Relaxed structures from a DFT study of these cases:
- an O vacancy near the interface of amorphous Al2O3 on amorphous InGa3Zn2O8
- an O vacancy with added N near the interface of amorphous Al2O3 on amorphous InGa3Zn2O8

They can include metastable forms and reference structures, such as a clean host or a free molecule. Learned potentials proposed many of the starting structures, and made any amorphous part.

A periodic cell (Al52Ga30In10NO157Zn20, net moment 1 μB), relaxed in r2SCAN:
270
Lattice="11 0 0 0 11 0 0 0 25.3497" pbc="T T T"
Ga 8.32 3.795 0.233
O 7.762 9.329 0.269
O 0.445 9.889 0.284
In 2.509 3.849 0.449
Zn 7.54 0.274 0.686
Zn 3.622 0.614 0.673
O 5.532 7.144 0.75
Ga 9.534 8.942 0.913
Ga 5.556 5.164 0.996
In 10.864 6.123 1.102
Ga 3.495 7.245 1.138
O 5.811 3.139 1.216
O 8.847 5.334 1.221
O 3.698 5.369 1.258
O 8.958 2.71 1.625
O 3.007 2.234 1.672
Zn 10.902 2.824 1.704
O 1.596 7.538 1.656
O 3.348 10.04 1.742
O 0.391 0.953 1.778
Zn 1.489 9.675 1.919
O 9.024 10.455 2.105
O 6.294 0.308 2.189
O 0.723 4.461 2.302
O 9.842 7.694 2.403
Ga 6.056 2.045 2.632
O 6.033 5.464 2.832
Zn 8.324 6.344 2.83
O 3.999 7.792 2.88
Ga 10.3 0.319 3.14
O 7.282 7.945 3.157
Zn 8.682 3.634 3.256
Ga 5.668 7.227 3.422
Ga 2.834 1.96 3.45
Ga 3.896 9.816 3.478
In 7.317 9.965 3.456
O 0.405 9.795 3.607
O 1.066 6.752 3.847
O 4.659 2.494 3.871
Zn 4.784 4.517 3.907
O 7.275 2.406 3.976
Ga 1.299 4.788 4.02
Ga 10.733 8.046 3.962
O 2.884 0.297 4.128
O 10.021 1.798 4.275
O 8.745 5.161 4.342
O 5.462 9.754 4.434
O 1.759 2.922 4.545
Zn 2.887 7.111 4.46
O 3.125 5.167 4.674
O 8.677 10.63 4.929
O 2.996 8.906 5.109
Zn 1.619 10.313 5.136
Ga 8.34 1.476 5.224
O 5.18 7.194 5.236
Ga 5.527 2.405 5.564
O 5.924 4.224 5.636
O 10.094 7.956 5.652
Zn 10.739 2.893 5.809
O 0.544 4.704 5.764
Ga 4.683 8.859 6.024
O 6.698 1.122 6.164
In 7.843 4.928 6.238
Zn 4.846 5.798 6.448
O 8.803 2.824 6.51
In 2.462 3.846 6.503
Zn 10.774 6.288 6.627
O 4.064 2.411 6.72
In 9.133 9.52 6.693
O 0.554 10.283 6.689
O 4.587 10.448 7.04
O 7.093 9.115 7.204
O 0.974 2.453 7.416
O 1.382 7.035 7.446
O 9.222 5.689 7.512
Ga 6.372 10.789 7.455
O 3.637 5.067 7.748
O 6.347 5.967 7.684
Zn 1.52 0.571 7.751
O 4.244 8.039 7.829
Ga 0.88 8.723 7.752
O 8.805 0.196 8.1
Ga 4.453 1.903 8.437
In 8.059 2.204 8.489
O 10.141 8.804 8.461
O 6.138 1.175 8.731
Zn 2.908 6.685 8.706
Ga 3.882 9.778 8.703
In 6.2 7.798 8.796
O 3.148 0.736 8.893
O 2.04 9.527 8.884
Ga 5.487 4.801 8.98
O 7.16 3.973 9.132
Ga 0.388 2.73 9.186
Zn 8.799 5.119 9.29
O 9.676 3.209 9.539
O 5.534 9.707 9.637
O 0.251 0.862 9.681
O 4.513 3.279 9.657
O 1.622 3.947 9.817
Ga 9.589 10.93 9.799
Ga 9.54 7.891 9.927
O 4.879 6.275 9.971
O 7.814 7.301 9.984
Zn 1.906 0.035 10.353
O 10.104 6.22 10.382
Zn 6.314 0.25 10.586
O 8.224 1.011 10.576
O 2.138 6.918 10.621
Ga 3.092 3.334 10.811
O 9.817 9.47 10.985
In 0.779 5.383 11.204
O 3.017 9.802 11.293
O 2.446 1.741 11.493
In 9.168 2.609 11.673
Zn 7.85 6.318 11.744
Ga 4.432 6.365 11.763
Ga 2.204 8.299 11.881
O 5.309 1.046 12.049
O 3.524 4.668 12.034
O 0.013 3.533 12.076
O 8.21 4.469 12.13
O 6.08 6.912 12.403
Zn 3.669 0.179 12.503
O 10.285 1.05 12.802
Ga 1.057 1.558 12.761
Ga 9.863 9.122 12.846
O 3.498 7.482 12.967
O 8.511 7.85 12.964
O 0.642 8.346 12.986
O 0.675 5.661 13.302
Ga 6.184 1.884 13.391
O 1.96 0.055 13.466
Ga 6.746 8.252 13.526
O 8.03 2.124 13.61
O 5.986 3.695 13.657
Zn 4.098 4.134 13.763
Al 7.831 4.105 13.818
O 6.575 10.049 13.753
Al 0.167 4.076 13.854
O 1.379 2.786 14.034
Al 0.723 7.087 14.277
O 9.717 10.031 14.44
Ga 9.45 0.948 14.569
O 9.538 4.036 14.586
O 7.503 5.625 14.776
Al 3.76 7.522 14.796
O 4.208 5.721 14.998
O 5.523 1.376 15.1
O 5.771 7.632 15.077
O 3.399 9.322 15.075
Al 2.03 10.489 15.107
O 2.114 6.848 15.277
O 10.353 7.299 15.332
Al 6.487 10.857 15.289
O 3.317 3.45 15.509
Al 5.883 5.807 15.605
Al 8.788 6.51 15.711
Al 1.52 2.527 15.806
O 0.854 4.319 15.846
O 8.075 0.389 15.895
O 10.561 1.918 15.876
Al 2.553 5.163 15.852
O 2.336 0.961 16.025
Al 9.975 9.013 15.956
O 0.717 9.671 16.016
O 8.283 8.229 16.075
Al 4.824 2.714 16.15
Al 9.84 3.579 16.369
O 5.849 4.144 16.46
O 5.77 9.825 16.498
Al 6.614 8.231 16.726
Al 4.106 9.378 16.716
O 9.028 5.201 16.92
O 8.142 2.89 16.952
O 4.113 7.671 17.027
O 6.718 6.392 17.166
Al 7.358 4.445 17.355
Al 8.033 1.225 17.46
O 4.393 1.968 17.648
O 2.651 5.327 17.603
O 1.632 2.594 17.743
Al 1.218 9.649 17.744
O 2.974 10.218 17.651
Al 2.768 1.049 17.894
O 10.251 9.142 18.062
O 10.403 3.491 18.17
Al 2.938 7.001 18.153
O 1.472 7.982 18.211
O 6.611 0.633 18.322
Al 1.267 4.359 18.328
O 0.986 0.238 18.545
O 9.435 0.829 18.465
Al 0.002 1.82 18.496
O 6.914 8.567 18.451
O 0.192 5.755 18.556
Al 9.534 5.086 18.929
Al 7.309 6.861 18.924
Al 10.821 7.461 18.915
O 7.57 4.817 19.075
O 9.062 6.896 19.057
Al 5.22 1.591 19.201
Al 9.516 10.257 19.322
Al 6.453 10.088 19.377
O 3.481 0.976 19.654
O 4.816 9.364 19.703
O 3.493 6.843 19.809
O 6.032 2.95 20.119
O 1.944 4.262 20.058
O 6.019 6.478 20.096
O 0.549 1.917 20.207
O 8.031 10.069 20.229
Al 1.071 0.174 20.444
Al 6.213 4.734 20.525
O 5.802 0.501 20.617
O 9.845 4.717 20.646
O 0.257 7.522 20.634
O 2.2 9.767 20.555
Al 4.97 7.853 20.708
O 10.523 10.344 20.732
Al 3.866 10.523 20.661
Al 2.988 5.508 20.828
Al 1.355 3.044 21.231
O 4.429 4.632 21.395
Al 6.637 1.866 21.475
Al 0.074 5.865 21.506
Al 1.806 8.165 21.467
O 6.306 8.582 21.691
O 1.825 6.249 21.926
Al 7.686 9.551 21.899
O 8.317 2.333 21.988
O 7.235 4.886 22.04
O 3.623 8.173 21.96
O 1.083 0.447 22.24
O 2.751 2.486 22.237
Al 8.957 4.266 22.165
O 0.42 3.949 22.381
Al 10.685 10.202 22.545
O 3.991 10.946 22.463
Al 4.192 3.419 22.673
O 9.778 6.042 22.711
O 9.181 9.036 22.696
O 5.684 2.479 22.84
O 7.171 0.047 22.889
O 0.921 8.896 22.934
Al 2.561 0.854 23.015
Al 8.506 1.308 23.452
Al 6.584 5.75 23.464
O 4.989 6.351 23.505
Al 5.43 10.74 23.525
Al 9.272 7.456 23.583
Al 4.134 7.84 23.591
O 10.02 0.431 23.869
O 9.307 3.796 23.965
Al 0.08 3.898 24.07
O 7.576 7.104 24.052
O 5.302 9.099 24.209
O 4.085 3.46 24.439
Al 1.014 8.454 24.633
O 2.198 0.597 24.677
Al 5.743 2.575 24.758
O 6.652 4.542 24.827
O 2.773 7.909 24.808
O 5.191 0.832 24.894
O 7.583 1.903 24.86
O 1.006 5.084 24.97
N 10.357 7.67 25.043
O 0.516 2.541 25.1
Al 6.558 8.171 25.08
Al 0.49 0.715 25.251

A periodic cell (Al52Ga30In10NO157Zn20, charge +3), relaxed in r2SCAN:
270
Lattice="11 0 0 0 11 0 0 0 25.3497" pbc="T T T"
Ga 8.499 3.81 0.017
O 9.843 8.592 0.032
O 9.771 5.228 0.156
N 0.228 8.948 0.236
O 0.875 7.699 0.26
In 2.493 3.803 0.391
O 7.332 9.188 0.434
Zn 7.08 0.126 0.613
Zn 3.57 0.63 0.658
O 5.744 6.987 0.868
Ga 3.788 7.103 0.873
Ga 5.62 4.985 1.004
O 5.753 3.083 1.161
O 3.771 5.278 1.279
In 0.1 6.107 1.448
O 0.039 0.843 1.473
Zn 1.136 10.073 1.533
Ga 8.69 8.726 1.578
O 3.03 10.036 1.596
O 2.922 2.203 1.671
O 8.757 3.278 1.744
Zn 10.633 2.831 1.937
O 6.025 0.326 2.257
O 0.827 4.311 2.342
O 8.689 10.469 2.261
O 9.758 7.501 2.542
Ga 5.966 2.08 2.634
O 3.977 7.786 2.601
O 6.17 5.355 2.832
Ga 10.105 0.257 3.128
Ga 5.73 7.226 3.114
Zn 8.024 4.213 3.235
O 7.319 8.169 3.189
Ga 3.671 9.781 3.293
Ga 2.815 1.999 3.467
O 1.104 6.707 3.497
O 0.353 9.867 3.496
In 7.055 10.239 3.747
O 7.241 2.51 3.889
O 4.605 2.562 3.871
Ga 10.961 8.097 3.889
O 2.821 0.303 4.048
Zn 4.819 4.581 3.969
O 10.071 1.861 4.07
Ga 1.337 4.732 4.061
Zn 2.948 7.039 4.2
Zn 8.52 7.067 4.251
O 5.197 9.705 4.339
O 1.747 2.881 4.638
O 3.113 5.151 4.664
O 8.56 5.277 4.676
O 2.796 8.831 4.899
O 8.745 10.758 4.915
O 5.079 7.171 4.966
Ga 8.367 1.631 5.086
Zn 1.557 10.4 5.086
O 9.941 7.936 5.425
Ga 5.449 2.41 5.573
O 5.889 4.205 5.687
Zn 10.781 2.859 5.764
O 0.531 4.72 5.756
O 6.627 1.029 5.882
Ga 4.452 8.818 5.891
Zn 4.82 5.898 6.354
O 8.846 2.77 6.478
In 2.444 3.834 6.579
In 7.752 4.826 6.581
O 0.51 10.236 6.632
O 4.028 2.392 6.749
Zn 10.764 6.262 6.684
In 9.223 9.64 6.697
O 4.483 10.431 6.909
O 7.157 9.198 7.104
O 1.42 7.03 7.342
Ga 6.266 10.787 7.258
O 0.956 2.436 7.441
O 9.252 5.737 7.618
O 6.283 6.105 7.612
O 3.686 5.092 7.716
O 4.197 8.053 7.706
Ga 0.909 8.693 7.742
Zn 1.454 0.534 7.821
O 9.01 0.221 8.144
O 10.155 8.658 8.346
Ga 4.491 1.931 8.463
In 8.118 2.132 8.478
O 6.182 1.147 8.573
Ga 3.857 9.825 8.628
O 7.156 3.998 8.709
Zn 2.932 6.704 8.684
In 6.215 7.875 8.74
O 2.01 9.631 8.808
O 3.203 0.752 8.916
Ga 5.429 4.862 8.875
Ga 0.404 2.767 9.228
Zn 8.873 5.092 9.375
O 9.659 3.211 9.535
O 5.504 9.727 9.54
O 0.314 0.913 9.746
O 4.586 3.313 9.668
O 1.677 3.987 9.776
O 4.88 6.326 9.928
Ga 9.529 7.896 9.879
Ga 9.654 10.978 9.88
O 7.798 7.34 9.956
Zn 1.995 0.142 10.416
Zn 6.314 0.23 10.521
O 10.075 6.256 10.478
O 2.106 7.004 10.534
O 8.217 1.022 10.564
Ga 3.138 3.38 10.813
O 9.875 9.464 10.944
In 0.832 5.449 11.165
O 3.051 9.826 11.274
O 2.503 1.812 11.548
In 9.177 2.593 11.69
Ga 4.509 6.394 11.747
Zn 7.912 6.354 11.743
Ga 2.236 8.325 11.859
O 5.363 1.026 12.011
O 0.018 3.577 11.952
O 3.557 4.727 12.014
O 8.208 4.464 12.094
O 6.134 6.934 12.398
Zn 3.755 0.139 12.542
O 10.354 1.105 12.812
Ga 1.142 1.574 12.834
Ga 9.914 9.111 12.822
O 3.529 7.494 12.935
O 8.547 7.869 12.951
O 0.691 8.353 12.976
O 0.712 5.665 13.28
Ga 6.218 1.873 13.372
O 2.044 0.082 13.503
Ga 6.789 8.273 13.537
O 8.067 2.136 13.608
O 6.007 3.686 13.638
Al 0.094 4.089 13.672
Zn 4.131 4.176 13.749
Al 7.839 4.119 13.805
O 6.595 10.066 13.765
O 1.313 2.887 14.074
Al 0.772 7.085 14.265
O 9.756 10.051 14.398
Ga 9.488 0.966 14.582
O 9.579 4.078 14.573
O 7.531 5.635 14.767
Al 3.795 7.528 14.773
O 4.258 5.739 15.003
O 5.557 1.382 15.082
O 5.811 7.648 15.085
O 3.425 9.314 15.094
Al 2.066 10.5 15.153
O 2.155 6.83 15.275
O 10.389 7.309 15.295
Al 6.524 10.871 15.306
O 3.336 3.469 15.488
Al 5.925 5.821 15.622
Al 8.832 6.511 15.694
Al 1.486 2.552 15.846
O 8.127 0.387 15.908
O 10.583 1.945 15.892
Al 2.616 5.165 15.892
Al 10.003 9.021 15.898
O 2.32 1.001 16.039
O 0.721 9.695 16.038
Al 4.854 2.732 16.119
O 0.9 4.312 16.147
O 8.327 8.236 16.066
Al 9.904 3.616 16.393
O 5.893 4.151 16.464
O 5.806 9.844 16.524
Al 6.652 8.243 16.722
Al 4.139 9.382 16.74
O 8.2 2.899 16.939
O 9.07 5.22 16.922
O 4.188 7.683 17.081
O 6.779 6.397 17.178
Al 7.418 4.443 17.348
Al 8.114 1.241 17.467
O 4.414 1.964 17.604
O 2.747 5.336 17.646
O 2.974 10.24 17.626
O 1.65 2.581 17.847
Al 1.22 9.659 17.773
Al 2.78 1.066 17.896
O 10.316 9.127 18.138
Al 1.268 4.394 18.216
Al 2.989 7.01 18.171
O 1.529 7.993 18.229
O 6.673 0.671 18.336
O 10.387 3.496 18.279
O 7.001 8.578 18.447
O 9.484 0.841 18.522
O 0.198 5.763 18.531
O 1.008 0.252 18.614
Al 0.041 1.851 18.605
Al 7.384 6.877 18.906
Al 10.889 7.451 18.94
Al 9.581 5.099 18.996
Al 5.233 1.589 19.137
O 7.641 4.772 19.094
O 9.115 6.897 19.161
Al 6.535 10.105 19.332
Al 9.596 10.26 19.365
O 3.528 0.995 19.64
O 4.893 9.383 19.641
O 3.5 6.866 19.85
O 6.058 6.458 20.036
O 5.998 2.945 20.109
O 1.884 4.409 20.168
O 8.086 10.092 20.248
O 0.568 1.938 20.346
Al 1.12 0.175 20.479
Al 6.238 4.728 20.468
O 2.294 9.795 20.531
O 5.792 0.46 20.608
O 0.474 7.353 20.637
Al 5.07 7.872 20.595
Al 3.957 10.551 20.636
O 9.849 4.82 20.823
O 10.621 10.251 20.774
Al 3.05 5.546 20.9
Al 1.371 3.133 21.321
Al 6.588 1.816 21.409
Al 1.946 8.215 21.38
O 4.494 4.686 21.484
Al 0.244 5.807 21.62
O 6.399 8.524 21.677
O 8.3 2.119 21.837
O 3.772 8.214 21.845
Al 8.859 3.849 21.93
Al 7.775 9.513 21.89
O 7.301 4.783 21.965
O 2.056 6.322 22.204
O 1.161 0.327 22.286
O 2.776 2.471 22.253
O 0.583 4.149 22.508
O 4.022 10.96 22.49
Al 10.891 10.047 22.601
Al 4.234 3.383 22.664
O 9.295 9.06 22.719
O 5.725 2.415 22.832
O 1.084 8.666 22.936
O 7.217 10.955 22.94
Al 2.588 0.849 23.043
O 10.639 6.438 23.265
Al 8.515 1.221 23.437
Al 6.911 5.679 23.435
Al 4.364 7.88 23.397
Al 5.469 10.732 23.503
O 9.29 3.695 23.632
O 5.491 6.604 23.651
Al 9.498 7.686 23.811
O 10.102 0.513 23.869
Al 1.464 7.037 23.922
O 7.898 7.032 24.083
Al 10.907 4.49 24.181
O 5.327 9.122 24.188
O 4.168 3.473 24.425
O 3.132 7.505 24.581
O 2.05 0.786 24.705
Al 5.808 2.546 24.731
O 6.795 4.515 24.822
O 5.234 0.789 24.927
O 7.638 1.865 24.864
O 1.379 5.389 24.882
Al 6.499 7.93 24.869
Al 0.339 1.201 25.035
O 0.414 2.964 25.172

A periodic cell (Al52Ga30In10NO157Zn20, charge +4, net moment 1 μB), relaxed in HSE06:
270
Lattice="11 0 0 0 11 0 0 0 25.3497" pbc="T T T"
Ga 8.505 3.811 0.001
O 9.765 5.25 0.111
O 0.873 7.705 0.343
In 2.506 3.786 0.369
N 0.208 8.827 0.43
O 7.41 9.159 0.361
Zn 7.075 0.101 0.584
Zn 3.603 0.646 0.636
O 5.773 6.992 0.846
Ga 3.833 7.097 0.841
Ga 5.631 4.981 0.983
O 5.766 3.081 1.146
O 3.787 5.276 1.222
O 0.01 0.827 1.443
In 0.076 5.991 1.466
Ga 8.61 8.687 1.628
O 3.085 10.026 1.56
Zn 1.22 10.248 1.556
O 2.927 2.2 1.667
O 8.772 3.353 1.739
Zn 10.582 2.764 2.083
O 6.059 0.324 2.247
O 8.677 10.431 2.266
O 0.803 4.252 2.381
O 9.745 7.472 2.459
Ga 5.986 2.077 2.615
O 3.992 7.771 2.572
O 6.154 5.359 2.812
Ga 5.727 7.22 3.119
Ga 10.069 0.198 3.168
Zn 7.98 4.248 3.231
O 7.318 8.176 3.181
Ga 3.685 9.765 3.271
O 1.076 6.679 3.432
O 0.354 9.832 3.431
Ga 2.839 1.987 3.465
Ga 10.939 8.066 3.825
In 7.045 10.259 3.765
O 4.627 2.534 3.861
O 7.267 2.506 3.856
O 2.783 0.274 3.983
O 10.095 1.846 4.031
Zn 4.83 4.56 3.972
Ga 1.36 4.695 4.072
Zn 2.931 7.027 4.138
Zn 8.493 7.095 4.316
O 5.202 9.683 4.312
O 3.119 5.16 4.625
O 1.791 2.866 4.656
O 8.507 5.298 4.686
O 2.811 8.81 4.858
O 8.767 10.773 4.887
O 5.093 7.161 4.954
Ga 8.369 1.645 5.068
Zn 1.558 10.351 5.061
O 9.937 7.973 5.367
Ga 5.448 2.39 5.573
O 5.889 4.181 5.676
O 6.63 1.005 5.839
Zn 10.773 2.869 5.82
O 0.557 4.703 5.756
Ga 4.454 8.796 5.871
Zn 4.816 5.894 6.352
O 8.85 2.752 6.464
In 2.456 3.8 6.592
In 7.734 4.817 6.589
O 0.526 10.231 6.62
Zn 10.794 6.231 6.722
In 9.238 9.658 6.697
O 4.042 2.378 6.754
O 4.497 10.411 6.876
O 7.185 9.208 7.08
Ga 6.27 10.777 7.245
O 1.423 7.039 7.349
O 0.966 2.442 7.464
O 9.255 5.705 7.592
O 6.276 6.096 7.608
O 3.678 5.076 7.699
O 4.208 8.045 7.681
Ga 0.912 8.697 7.747
Zn 1.438 0.526 7.846
O 9.034 0.228 8.144
O 10.152 8.637 8.315
O 6.197 1.143 8.546
Ga 4.506 1.923 8.468
In 8.128 2.127 8.486
Ga 3.866 9.821 8.594
O 7.15 3.98 8.675
Zn 2.938 6.693 8.687
In 6.212 7.863 8.733
O 2.026 9.625 8.8
O 3.227 0.735 8.903
Ga 5.427 4.854 8.874
Ga 0.413 2.766 9.26
Zn 8.895 5.087 9.362
O 9.662 3.202 9.529
O 5.516 9.727 9.498
O 0.334 0.907 9.739
O 4.575 3.309 9.66
O 1.677 3.988 9.802
O 4.879 6.319 9.919
O 7.796 7.318 9.93
Ga 9.516 7.897 9.856
Ga 9.666 10.996 9.885
Zn 2.044 0.165 10.429
O 10.093 6.268 10.44
Zn 6.313 0.226 10.526
O 8.229 1.035 10.558
O 2.131 6.985 10.557
Ga 3.142 3.383 10.83
O 9.858 9.461 10.918
In 0.819 5.458 11.166
O 3.046 9.82 11.303
O 2.494 1.819 11.562
In 9.17 2.604 11.701
Ga 4.487 6.399 11.743
Zn 7.874 6.363 11.748
O 10.992 3.602 11.94
Ga 2.236 8.316 11.873
O 5.371 1.007 12.031
O 3.591 4.718 12.019
O 8.193 4.469 12.097
O 6.106 6.962 12.387
Zn 3.779 0.086 12.593
O 10.367 1.139 12.821
Ga 9.902 9.091 12.79
Ga 1.162 1.564 12.873
O 8.515 7.887 12.932
O 3.517 7.486 12.955
O 0.674 8.337 12.96
O 0.712 5.655 13.27
Ga 6.219 1.867 13.389
O 2.057 0.083 13.545
Ga 6.764 8.28 13.542
O 8.068 2.132 13.602
O 6.015 3.676 13.658
Al 0.076 4.087 13.658
Al 7.832 4.125 13.81
Zn 4.15 4.191 13.766
O 6.561 10.067 13.792
O 1.301 2.905 14.084
Al 0.769 7.07 14.252
O 9.743 10.062 14.346
Ga 9.477 0.983 14.572
O 9.571 4.087 14.575
O 7.524 5.637 14.778
Al 3.78 7.524 14.799
O 4.257 5.745 15.026
O 5.555 1.388 15.098
O 5.815 7.65 15.1
O 3.407 9.308 15.111
O 10.365 7.308 15.249
Al 2.052 10.498 15.198
O 2.139 6.815 15.275
Al 6.512 10.874 15.329
O 3.334 3.475 15.495
Al 5.923 5.829 15.641
Al 8.821 6.511 15.704
Al 9.988 9.02 15.804
O 8.125 0.388 15.908
O 10.566 1.957 15.886
Al 1.466 2.562 15.856
Al 2.621 5.164 15.904
O 2.29 1.013 16.058
Al 4.848 2.74 16.134
O 8.338 8.245 16.078
O 0.675 9.697 16.057
O 0.895 4.318 16.173
Al 9.886 3.616 16.394
O 5.888 4.161 16.484
O 5.792 9.842 16.544
Al 6.655 8.25 16.728
Al 4.123 9.374 16.755
O 8.194 2.905 16.944
O 9.068 5.225 16.929
O 4.167 7.674 17.074
O 6.789 6.407 17.188
Al 7.417 4.449 17.354
Al 8.116 1.246 17.467
O 4.401 1.962 17.61
O 2.939 10.238 17.61
O 2.729 5.337 17.659
Al 1.181 9.653 17.799
Al 2.76 1.068 17.902
O 1.637 2.592 17.863
Al 1.227 4.407 18.169
Al 2.981 7.007 18.182
O 10.345 9.13 18.244
O 6.673 0.68 18.34
O 10.381 3.508 18.278
O 1.532 7.991 18.252
O 9.482 0.854 18.53
O 6.992 8.579 18.455
O 1.004 0.264 18.632
Al 0.039 1.866 18.617
O 0.187 5.776 18.554
Al 7.388 6.885 18.915
Al 9.575 5.107 19.006
Al 10.888 7.465 18.975
Al 5.224 1.591 19.137
O 7.636 4.777 19.099
O 9.112 6.895 19.19
Al 6.526 10.113 19.326
Al 9.592 10.284 19.387
O 3.522 0.991 19.641
O 4.882 9.394 19.64
O 3.541 6.859 19.848
O 5.987 2.953 20.11
O 6.084 6.476 20.073
O 1.849 4.473 20.232
O 8.073 10.095 20.248
O 0.574 1.96 20.356
Al 1.115 0.2 20.489
Al 6.247 4.735 20.466
O 5.786 0.468 20.611
Al 5.061 7.883 20.592
O 2.274 9.812 20.565
Al 3.947 10.555 20.638
O 0.488 7.359 20.671
O 9.863 4.806 20.831
O 10.599 10.306 20.805
Al 3.068 5.569 20.917
Al 1.385 3.142 21.33
Al 6.588 1.826 21.396
Al 1.917 8.25 21.426
O 4.499 4.692 21.499
Al 0.293 5.766 21.584
O 6.355 8.573 21.707
O 8.298 2.124 21.827
O 3.75 8.227 21.849
Al 8.864 3.847 21.928
Al 7.755 9.534 21.887
O 7.309 4.778 21.965
O 2.076 6.344 22.231
O 1.153 0.347 22.299
O 2.784 2.466 22.256
O 0.61 4.153 22.528
O 4.017 10.961 22.496
Al 10.854 10.099 22.594
Al 4.245 3.372 22.654
O 9.276 9.074 22.715
O 5.736 2.413 22.83
O 7.224 10.969 22.945
Al 2.587 0.849 23.048
O 1.028 8.694 23.009
O 10.678 6.424 23.254
Al 8.514 1.248 23.428
Al 6.913 5.681 23.421
Al 4.363 7.906 23.393
Al 5.477 10.73 23.478
O 9.306 3.665 23.627
O 5.51 6.637 23.649
Al 9.527 7.669 23.737
O 10.099 0.524 23.867
Al 1.475 6.997 23.9
O 7.929 7.026 24.045
Al 10.915 4.492 24.171
O 5.327 9.134 24.208
O 4.17 3.449 24.415
O 3.117 7.52 24.577
O 2.034 0.761 24.713
Al 5.821 2.54 24.717
O 6.803 4.526 24.811
Al 6.515 7.918 24.823
O 5.26 0.782 24.914
O 7.649 1.876 24.864
O 1.369 5.412 24.93
Al 0.333 1.246 25.018
O 0.457 2.989 25.152
O 9.966 8.663 25.32
